Relaxed point defects in LiCu4BeMg9Al5Te20 (I-4)

Each is one defect in a periodic cell, named by the atoms that it adds and removes. Nearby atoms may have rearranged, and its site needn't be the most stable one. Unless it was free, the lattice is the bulk crystal's, which may come from another functional.

Li in place of one Mg atom (Al20Be4Cu16Li5Mg35Te80, charge -1), relaxed in r2SCAN+rVV10:
160
Lattice="0 13.8909 -12.3159 13.8909 0 -12.3159 -13.8909 0 -12.3159" pbc="T T T"
Te 0.552 11.856 -32.134
Cu 1.424 9.801 -30.82
Cu -4.089 12.465 -30.756
Te -2.032 13.338 -29.444
Te -0.523 8.95 -29.324
Te 3.411 10.419 -29.284
Te -6.055 11.721 -29.214
Mg -1.391 11.134 -27.826
Al 2.74 12.473 -27.807
Al -0.006 6.945 -27.69
Mg 6.943 13.888 -27.711
Mg 4.166 8.334 -27.571
Al -5.523 9.694 -27.608
Te 0.756 11.859 -26.234
Te -9.115 12.998 -26.209
Te 4.775 12.998 -26.215
Te -2.016 6.427 -26.084
Te 2.004 7.455 -26.083
Te -3.476 10.352 -26.133
Te 6.385 8.978 -25.98
Cu -8.372 11.033 -24.666
Cu 5.514 11.035 -24.669
Mg -1.276 4.206 -24.582
Cu 2.822 5.494 -24.572
Be -6.938 6.943 -24.626
Be 6.931 6.944 -24.628
Cu -2.841 8.387 -24.574
Mg 1.27 9.679 -24.581
Mg -4.18 12.575 -24.631
Mg 9.7 12.577 -24.634
Li 0.001 13.886 -24.637
Te 4.9 6.4 -23.285
Te -4.909 7.488 -23.283
Te 8.974 7.497 -23.288
Te -6.424 11.879 -23.166
Te 7.462 11.883 -23.17
Te -3.544 3.475 -23.134
Te -10.359 10.413 -23.129
Te 3.539 10.413 -23.135
Te 2.016 0.735 -23.021
Te 0.882 4.819 -23.007
Te -0.891 9.07 -23.012
Te 11.869 13.145 -23.022
Te -2.018 13.155 -23.022
Mg 5.53 4.195 -21.68
Al -9.689 8.361 -21.653
Mg -5.534 9.695 -21.676
Mg 8.333 9.703 -21.675
Al -4.161 5.532 -21.615
Li 0.003 6.951 -21.554
Al 4.158 8.356 -21.615
Al -6.948 13.889 -21.554
Al 6.946 13.889 -21.551
Al 1.41 2.782 -21.489
Al -1.415 11.106 -21.492
Al 12.472 11.146 -21.453
Mg -2.75 1.411 -21.428
Mg -11.134 12.501 -21.431
Mg 2.75 12.477 -21.43
Te -6.209 4.927 -20.085
Te 7.687 4.923 -20.086
Te -2.123 6.055 -20.099
Te -11.724 7.839 -20.054
Te 2.123 7.836 -20.093
Te -7.691 8.964 -20.084
Te 6.209 8.959 -20.087
Te 3.468 3.403 -19.973
Te -3.471 10.486 -19.972
Te 10.42 10.477 -19.977
Te -4.935 0.521 -19.939
Te -8.954 13.37 -19.936
Te 4.934 13.368 -19.94
Te -0.545 2.037 -19.821
Te 0.541 11.852 -19.824
Be 0 0.007 -18.479
Mg -5.629 2.766 -18.474
Mg 8.256 2.755 -18.472
Cu -1.439 4.111 -18.533
Mg -11.134 5.633 -18.469
Mg 2.738 5.674 -18.526
Li -6.943 6.945 -18.47
Li 6.942 6.942 -18.471
Mg -2.739 8.214 -18.528
Mg 11.129 8.256 -18.47
Cu 1.438 9.785 -18.529
Mg -8.261 11.132 -18.471
Mg 5.629 11.122 -18.477
Be -0.003 13.881 -18.482
Cu 4.09 1.428 -18.438
Cu -4.095 12.46 -18.438
Te 2.033 0.552 -17.127
Te -2.037 13.335 -17.129
Te -3.405 3.472 -16.974
Te 10.476 3.468 -16.969
Te -13.375 4.942 -17.007
Te 0.518 4.935 -17.022
Te -0.52 8.954 -17.023
Te 3.406 10.419 -16.973
Te -7.838 2.167 -16.898
Te 6.054 2.166 -16.891
Te -8.965 6.203 -16.859
Te 4.917 6.187 -16.872
Te -4.918 7.701 -16.873
Te 8.961 7.687 -16.86
Te -6.057 11.72 -16.891
Al -2.75 1.424 -15.499
Al 11.147 1.413 -15.492
Mg -12.507 2.753 -15.513
Mg 1.392 2.772 -15.534
Mg -1.396 11.116 -15.534
Al 2.749 12.466 -15.498
Mg -6.947 -0.001 -15.396
Al -0.001 6.945 -15.416
Al -8.373 4.194 -15.293
Al 5.529 4.203 -15.299
Mg -4.193 5.555 -15.28
Mg 9.715 5.551 -15.257
Mg 4.188 8.333 -15.28
Al -5.533 9.684 -15.299
Te -4.778 0.891 -13.895
Te 9.111 0.888 -13.901
Te -0.742 2.016 -13.931
Te 13.132 2.026 -13.917
Te 0.74 11.873 -13.933
Te -10.421 3.536 -13.819
Te 3.475 3.533 -13.822
Te -2.006 6.422 -13.784
Te 2.003 7.465 -13.782
Te -3.48 10.356 -13.82
Te -6.399 4.913 -13.663
Te 7.498 4.909 -13.661
Te 6.393 8.974 -13.662
Cu -5.523 2.856 -12.352
Cu 8.372 2.851 -12.352
Mg -9.713 1.314 -12.315
Mg 4.188 1.312 -12.32
Mg -1.314 4.184 -12.32
Cu 2.854 5.519 -12.285
Cu -2.861 8.368 -12.286
Mg 1.309 9.704 -12.319
Te 4.91 6.388 -10.971
Te -7.469 2.009 -10.851
Te 6.425 2.003 -10.854
Te -3.536 3.474 -10.814
Te 2.019 0.743 -10.707
Te 0.893 4.775 -10.736
Te -0.899 9.113 -10.737
Mg 5.558 4.185 -9.358
Al -4.206 5.526 -9.338
Mg -0.003 6.944 -9.237
Mg -2.761 1.386 -9.116
Al 1.416 2.741 -9.137
Te 3.468 3.412 -7.661
Te -2.174 6.051 -7.739
Te -4.942 0.517 -7.62
Te -0.557 2.034 -7.503
Cu -1.429 4.09 -6.19
Cu 4.087 1.424 -6.125
Te 2.028 0.549 -4.814
Li -0.003 0.001 -0.003
